Relaxed crystal structures

Sc2Ir2B (Pmmm), relaxed in r2SCAN:
{"group": "Pmmm", "cell": {"a": 3.121, "b": 3.693, "c": 6.793}, "sites": [["Sc", "1a", 0, 0, 0], ["Sc", "1c", 0, 0, 0.5], ["Ir", "2t", 0.5, 0.5, 0.2847], ["B", "1f", 0.5, 0.5, 0]]}

Sc2Ir2B (C2/c), relaxed in r2SCAN:
{"group": "C2/c", "cell": {"a": 9.814, "b": 5.091, "c": 6.536, "beta": 97.77}, "sites": [["Sc", "8f", 0.3533, 0.1189, 0.3521], ["Ir", "8f", 0.1249, 0.1208, 0.0139], ["B", "4e", 0, 0.051, 0.25]]}

Sc2Ir2B (I4/mmm), relaxed in r2SCAN:
{"group": "I4/mmm", "cell": {"a": 4.166, "c": 8.715}, "sites": [["Sc", "4e", 0, 0, 0.2865], ["Ir", "4c", 0, 0.5, 0], ["B", "2a", 0, 0, 0]]}

Sc2Ir2B (Amm2), relaxed in r2SCAN:
{"group": "Amm2", "cell": {"a": 3.134, "b": 3.331, "c": 27.771}, "sites": [["Sc", "2a", 0, 0, 0], ["Sc", "2a", 0, 0, 0.1141], ["Sc", "2a", 0, 0, 0.2284], ["Sc", "2a", 0, 0, 0.3422], ["Ir", "2b", 0.5, 0, 0.5567], ["Ir", "2b", 0.5, 0, 0.6709], ["Ir", "2b", 0.5, 0, 0.7868], ["Ir", "2b", 0.5, 0, 0.9136], ["B", "2a", 0, 0, 0.4332], ["B", "2b", 0.5, 0, 0.465]]}

Sc2Ir2B (Cmcm), relaxed in r2SCAN:
{"group": "Cmcm", "cell": {"a": 3.501, "b": 26.673, "c": 3.107}, "sites": [["Sc", "4c", 0, 0.0526, 0.25], ["Sc", "4c", 0, 0.1684, 0.25], ["Ir", "4c", 0, 0.3934, 0.25], ["Ir", "4c", 0, 0.2822, 0.25], ["B", "4c", 0, 0.4839, 0.25]]}

Sc3Ir4 (I4/mmm), no spin, relaxed in r2SCAN:
{"group": "I4/mmm", "cell": {"a": 3.198, "c": 22.27}, "sites": [["Sc", "2a", 0, 0, 0], ["Sc", "4e", 0, 0, 0.1446], ["Ir", "4e", 0, 0, 0.2905], ["Ir", "4e", 0, 0, 0.4294]]}

Sc2Ir2B (P4/mbm), relaxed in r2SCAN:
{"group": "P4/mbm", "cell": {"a": 9.719, "c": 3.155}, "sites": [["Sc", "2a", 0, 0, 0], ["Sc", "4g", 0.1874, 0.6874, 0], ["Sc", "2c", 0, 0.5, 0.5], ["Ir", "8j", 0.0609, 0.228, 0.5], ["B", "4g", 0.6331, 0.1331, 0]]}

Sc2Ir2B (Pnma), relaxed in r2SCAN:
{"group": "Pnma", "cell": {"a": 20.125, "b": 4.79, "c": 6.211}, "sites": [["Sc", "4c", 0.0694, 0.25, 0.0729], ["Sc", "4c", 0.0906, 0.25, 0.5849], ["Sc", "4c", 0.1917, 0.75, 0.0936], ["Sc", "4c", 0.1965, 0.75, 0.5884], ["Ir", "4c", 0.0714, 0.75, 0.3492], ["Ir", "4c", 0.0829, 0.75, 0.8228], ["Ir", "4c", 0.1931, 0.25, 0.3332], ["Ir", "4c", 0.193, 0.25, 0.8454], ["B", "8d", 0.9983, 0.0777, 0.3638]]}

Sc2Ir2B (Pmmm), relaxed in r2SCAN:
{"group": "Pmmm", "cell": {"a": 3.141, "b": 3.238, "c": 28.543}, "sites": [["Sc", "1a", 0, 0, 0], ["B", "2t", 0.5, 0.5, 0.0331], ["B", "2r", 0, 0.5, 0.066], ["Ir", "2s", 0.5, 0, 0.0848], ["Sc", "2r", 0, 0.5, 0.157], ["Ir", "2s", 0.5, 0, 0.2131], ["Sc", "2r", 0, 0.5, 0.2715], ["Ir", "2s", 0.5, 0, 0.3288], ["Sc", "2r", 0, 0.5, 0.3859], ["Ir", "2s", 0.5, 0, 0.4431], ["Sc", "1g", 0, 0.5, 0.5]]}

Sc2Ir2B (Imma), relaxed in r2SCAN:
{"group": "Imma", "cell": {"a": 9.676, "b": 3.115, "c": 48.256}, "sites": [["B", "4e", 0, 0.25, 0.0081], ["B", "8i", 0.334, 0.25, 0.0082], ["Sc", "4e", 0.5, 0.75, 0.0302], ["Sc", "8i", 0.1667, 0.75, 0.03], ["Ir", "4e", 0, 0.25, 0.0625], ["Ir", "8i", 0.3351, 0.25, 0.0633], ["Sc", "4e", 0.5, 0.75, 0.0982], ["Sc", "8i", 0.1679, 0.75, 0.0965], ["Ir", "4e", 0, 0.25, 0.1288], ["Ir", "8i", 0.3297, 0.25, 0.1314], ["Sc", "4e", 0.5, 0.75, 0.1658], ["Sc", "8i", 0.1532, 0.75, 0.1639], ["Ir", "4e", 0, 0.25, 0.2166], ["Ir", "8i", 0.3064, 0.25, 0.1961], ["B", "8i", 0.1847, 0.75, 0.2188], ["Sc", "4e", 0.5, 0.75, 0.2344], ["Ir", "4c", 0.25, 0.25, 0.25]]}

Sc2Ir2B (Pmc21), relaxed in r2SCAN:
{"group": "Pmc2_1", "cell": {"a": 4.828, "b": 39.576, "c": 6.167}, "sites": [["Ir", "2a", 0, 0.0099, 0.6829], ["Sc", "2b", 0.5, 0.0108, 0.9623], ["B", "4c", 0.1689, 0.0338, 0.3692], ["B", "4c", 0.3307, 0.044, 0.6312], ["Sc", "2a", 0, 0.0628, 0.0303], ["Sc", "2a", 0, 0.0901, 0.52], ["Ir", "2b", 0.5, 0.0687, 0.3182], ["Ir", "2b", 0.5, 0.0848, 0.8324], ["B", "4c", 0.325, 0.1123, 0.142], ["B", "4c", 0.1667, 0.1178, 0.8725], ["Sc", "2b", 0.5, 0.1514, 0.4311], ["Sc", "2b", 0.5, 0.1611, 0.929], ["Ir", "2a", 0, 0.1505, 0.1683], ["Ir", "2a", 0, 0.159, 0.683], ["Sc", "2a", 0, 0.2136, 0.4143], ["Sc", "2a", 0, 0.2157, 0.9215], ["Ir", "2b", 0.5, 0.2141, 0.1773], ["Ir", "2b", 0.5, 0.214, 0.6634], ["Sc", "2b", 0.5, 0.2715, 0.4199], ["Sc", "2b", 0.5, 0.2713, 0.9192], ["Ir", "2a", 0, 0.2719, 0.1713], ["Ir", "2a", 0, 0.2715, 0.668], ["Sc", "2a", 0, 0.3288, 0.4197], ["Sc", "2a", 0, 0.3286, 0.9194], ["Ir", "2b", 0.5, 0.3287, 0.1693], ["Ir", "2b", 0.5, 0.3286, 0.6695], ["Sc", "2b", 0.5, 0.3858, 0.4195], ["Sc", "2b", 0.5, 0.3857, 0.9197], ["Ir", "2a", 0, 0.3858, 0.1696], ["Ir", "2a", 0, 0.3858, 0.6697], ["Sc", "2a", 0, 0.4429, 0.4196], ["Sc", "2a", 0, 0.4429, 0.9197], ["Ir", "2b", 0.5, 0.4429, 0.1696], ["Ir", "2b", 0.5, 0.4429, 0.6697], ["Sc", "2b", 0.5, 0.5, 0.4197], ["Ir", "2a", 0, 0.5, 0.1697]]}

ScIrB2 (Pnma), no spin, relaxed in r2SCAN:
{"group": "Pnma", "cell": {"a": 6.579, "b": 3.053, "c": 8.986}, "sites": [["Sc", "4c", 0.884, 0.25, 0.1344], ["Ir", "4c", 0.5224, 0.75, 0.124], ["B", "4c", 0.265, 0.25, 0.0729], ["B", "4c", 0.1819, 0.75, 0.1604]]}

Sc2Ir2B (C2/m), relaxed in r2SCAN:
{"group": "C2/m", "cell": {"a": 20.513, "b": 3.104, "c": 4.73, "beta": 101.26}, "sites": [["Sc", "4i", 0.0522, 0, 0.782], ["Ir", "4i", 0.5608, 0, 0.2799], ["Sc", "4i", 0.1786, 0, 0.328], ["Ir", "4i", 0.6694, 0, 0.7918], ["B", "4i", 0.2422, 0, 0.8755]]}

ScIrB (C2/m), no spin, relaxed in r2SCAN:
{"group": "C2/m", "cell": {"a": 11.502, "b": 3.039, "c": 4.861, "beta": 108.31}, "sites": [["Sc", "4i", 0.1234, 0, 0.294], ["Ir", "4i", 0.5988, 0, 0.754], ["B", "4i", 0.2357, 0, 0.8728]]}

Sc2Ir2B (P2/m), relaxed in r2SCAN:
{"group": "P2/m", "cell": {"a": 79.51, "b": 3.161, "c": 4.654, "beta": 87.93}, "sites": [["Sc", "2m", 0.0175, 0, 0.2386], ["Ir", "2n", 0.0132, 0.5, 0.7265], ["B", "2m", 0.0316, 0, 0.7163], ["B", "2n", 0.0363, 0.5, 0.9573], ["Sc", "2n", 0.0503, 0.5, 0.435], ["Ir", "2m", 0.0547, 0, 0.9472], ["Sc", "2n", 0.0854, 0.5, 0.912], ["Ir", "2m", 0.081, 0, 0.3998], ["B", "2n", 0.0994, 0.5, 0.3897], ["B", "2m", 0.1042, 0, 0.6306], ["Sc", "2m", 0.1182, 0, 0.1083], ["Ir", "2n", 0.1225, 0.5, 0.6205], ["Sc", "2m", 0.1533, 0, 0.5867], ["Ir", "2n", 0.1489, 0.5, 1.0746], ["B", "2m", 0.1673, 0, 1.064], ["B", "2n", 0.172, 0.5, 0.305], ["Sc", "2n", 0.186, 0.5, 0.7826], ["Ir", "2m", 0.1904, 0, 0.2952], ["Sc", "2n", 0.2212, 0.5, 0.2631], ["Ir", "2m", 0.2167, 0, 0.7491], ["B", "2n", 0.2352, 0.5, 0.7345], ["B", "2m", 0.2396, 0, 0.979], ["Sc", "2m", 0.2549, 0, 0.4605], ["Ir", "2n", 0.2578, 0.5, 0.9797], ["Sc", "2m", 0.2867, 0, 0.9116], ["Ir", "2n", 0.2855, 0.5, 0.4158], ["Sc", "2m", 0.3142, 0, 0.3881], ["Ir", "2n", 0.3148, 0.5, 0.8872], ["Sc", "2m", 0.3431, 0, 0.8635], ["Ir", "2n", 0.3431, 0.5, 0.3631], ["Sc", "2m", 0.3716, 0, 0.3416], ["Ir", "2n", 0.3717, 0.5, 0.8413], ["Sc", "2m", 0.4001, 0, 0.8205], ["Ir", "2n", 0.4001, 0.5, 0.3203], ["Sc", "2m", 0.4287, 0, 0.3], ["Ir", "2n", 0.4287, 0.5, 0.7999], ["Sc", "2m", 0.4572, 0, 0.7799], ["Ir", "2n", 0.4572, 0.5, 0.2799], ["Sc", "2m", 0.4857, 0, 0.26], ["Ir", "2n", 0.4857, 0.5, 0.76]]}

ScIrB2 (Pnma), no spin, relaxed in r2SCAN:
{"group": "Pnma", "cell": {"a": 5.685, "b": 5.248, "c": 6.082}, "sites": [["Sc", "4c", 0.0123, 0.25, 0.6694], ["Ir", "4c", 0.189, 0.25, 0.173], ["B", "8d", 0.3608, 0.0884, 0.4693]]}

Sc2Ir2B (Pmc21), relaxed in r2SCAN:
{"group": "Pmc2_1", "cell": {"a": 3.418, "b": 27.645, "c": 6.099}, "sites": [["Sc", "2a", 0, 0.0001, 0.0007], ["Sc", "2a", 0, 0.1138, 0.5007], ["Sc", "2a", 0, 0.1145, 0.0007], ["Sc", "2a", 0, 0.2265, 0.5005], ["Sc", "2a", 0, 0.2298, 0.0002], ["Sc", "2a", 0, 0.3355, 0.5068], ["Sc", "2a", 0, 0.3494, 0.9983], ["Sc", "2a", 0, 0.4668, 0.8481], ["Ir", "2a", 0, 0.4312, 0.3069], ["Ir", "2b", 0.5, 0.0572, 0.2506], ["Ir", "2b", 0.5, 0.0571, 0.7508], ["Ir", "2b", 0.5, 0.1717, 0.2491], ["Ir", "2b", 0.5, 0.1712, 0.7518], ["Ir", "2b", 0.5, 0.2848, 0.7559], ["Ir", "2b", 0.5, 0.2871, 0.2459], ["Ir", "2b", 0.5, 0.3994, 0.6758], ["B", "2b", 0.5, 0.3776, 0.2878], ["B", "2b", 0.5, 0.4167, 0.0524], ["B", "2b", 0.5, 0.4695, 0.4982], ["B", "2b", 0.5, 0.4752, 0.1595]]}

Sc3Ir3B (P2/c), no spin, relaxed in r2SCAN:
{"group": "P2/c", "cell": {"a": 7.871, "b": 5.933, "c": 9.449, "beta": 93.18}, "sites": [["Sc", "4g", 0.1015, 0.1831, 0.0962], ["Sc", "4g", 0.2437, 0.4839, 0.3594], ["Sc", "4g", 0.4021, 0.1638, 0.5939], ["Ir", "4g", 0.0881, 0.3521, 0.6191], ["Ir", "4g", 0.184, 0.0513, 0.8308], ["Ir", "4g", 0.4146, 0.3686, 0.1083], ["B", "4g", 0.4034, 0.1325, 0.2923]]}
